Relaxed crystal structures

NiBeSi (Pnma), no spin, relaxed in r2SCAN:
{"group": "Pnma", "cell": {"a": 5.28, "b": 3.267, "c": 7.038}, "sites": [["Ni", "4c", 0.125, 0.25, 0.2431], ["Be", "4c", 0.1055, 0.25, 0.5829], ["Si", "4c", 0.6448, 0.25, 0.5894]]}

MgNiP (Pnma), no spin, relaxed in r2SCAN:
{"group": "Pnma", "cell": {"a": 6.248, "b": 3.812, "c": 6.766}, "sites": [["Mg", "4c", 0.0096, 0.25, 0.1854], ["Ni", "4c", 0.1549, 0.25, 0.5662], ["P", "4c", 0.7849, 0.25, 0.6122]]}

NiBeB (Pnma), no spin, relaxed in r2SCAN:
{"group": "Pnma", "cell": {"a": 5.003, "b": 2.709, "c": 6.788}, "sites": [["Ni", "4c", 0.1172, 0.25, 0.2609], ["B", "4c", 0.1157, 0.25, 0.5817], ["Be", "4c", 0.6395, 0.25, 0.5712]]}
